Relaxed point defects in C2WTi (R-3m)

Each is one defect in a periodic cell, named by the atoms that it adds and removes. Nearby atoms may have rearranged, and its site needn't be the most stable one. Unless it was free, the lattice is the bulk crystal's, which may come from another functional.

One C vacancy (C47Ti24W24), relaxed in r2SCAN:
95
Lattice="9.0033 5.198 0 0 -10.3961 0 3.0011 -3.4654 -10.387" pbc="T T T"
C 10.498 -6.055 -10.386
W 3.001 -12.087 -9.022
W 4.509 -9.519 -9.009
W 7.491 -9.53 -9.009
W 3.002 -6.911 -9.014
W 6.009 -6.942 -9.009
W 9.021 -6.941 -9.012
W 4.538 -4.352 -9.023
W 7.515 -4.332 -9.007
W 10.497 -4.321 -9.007
W 5.984 -1.743 -9.014
W 8.997 -1.744 -9.008
W 10.468 0.845 -9.023
C 3 -3.465 -7.846
C 4.493 -11.256 -7.736
C 3.001 -8.655 -7.736
C 6.004 -8.663 -7.726
C 9.002 -8.673 -7.736
C 4.512 -6.06 -7.737
C 7.511 -6.068 -7.734
C 10.51 -6.058 -7.733
C 6.003 -3.475 -7.735
C 9.003 -3.467 -7.723
C 7.495 -0.872 -7.737
C 10.495 -0.864 -7.736
Ti 2.999 -10.395 -6.461
Ti 4.503 -7.795 -6.46
Ti 7.505 -7.795 -6.455
Ti 3.001 -5.19 -6.489
Ti 6.007 -5.2 -6.461
Ti 4.493 -2.602 -6.487
Ti 7.503 -2.602 -6.455
Ti 10.503 -2.6 -6.455
Ti 6.001 -0.001 -6.462
Ti 9.002 -0.003 -6.466
Ti 10.51 2.597 -6.482
Ti 9.005 -5.199 -6.447
C 1.499 -9.53 -5.183
C 4.502 -9.529 -5.193
C 3.002 -6.927 -5.197
C 6.006 -6.929 -5.19
C 9.007 -6.931 -5.186
C 4.5 -4.33 -5.204
C 7.505 -4.333 -5.183
C 2.998 -1.733 -5.201
C 5.998 -1.735 -5.197
C 9.003 -1.737 -5.19
C 7.503 0.866 -5.194
C 10.505 0.867 -5.204
Ti 1.495 -11.261 -3.905
Ti 3.003 -8.66 -3.921
Ti 6.003 -8.662 -3.925
Ti 1.502 -6.064 -3.932
Ti 4.501 -6.061 -3.932
Ti 7.511 -6.061 -3.9
Ti 3 -3.464 -3.94
Ti 5.998 -3.464 -3.926
Ti 9.003 -3.473 -3.898
Ti 4.499 -0.868 -3.932
Ti 7.501 -0.869 -3.927
Ti 9.006 1.731 -3.926
C 1.509 -7.799 -2.651
C 4.509 -7.791 -2.65
C 3.001 -5.197 -2.664
C 6.001 -5.189 -2.652
C 1.494 -2.605 -2.654
C 4.493 -2.595 -2.653
C 7.493 -2.603 -2.65
C 3.002 0.01 -2.651
C 6.001 -0.001 -2.661
C 9.003 -0.008 -2.651
C 7.511 2.592 -2.651
C 9.004 -5.198 -2.541
W 1.536 -9.509 -1.364
W 3.007 -6.919 -1.379
W 6.02 -6.92 -1.373
W 1.507 -4.342 -1.38
W 4.489 -4.332 -1.38
W 7.466 -4.311 -1.364
W 9.003 -1.753 -1.373
W 2.983 -1.722 -1.375
W 5.995 -1.722 -1.378
W 4.514 0.866 -1.378
W 7.496 0.855 -1.378
W 9.003 3.424 -1.365
C 1.506 -7.788 0
C 0 -5.198 0
C 3.001 -5.198 -0.001
C 5.991 -5.198 0
C 1.506 -2.609 -0.001
C 4.502 -2.599 0
C 3.012 0 0
C 6.002 0 0.001
C 4.502 2.599 0
C 7.497 2.589 0
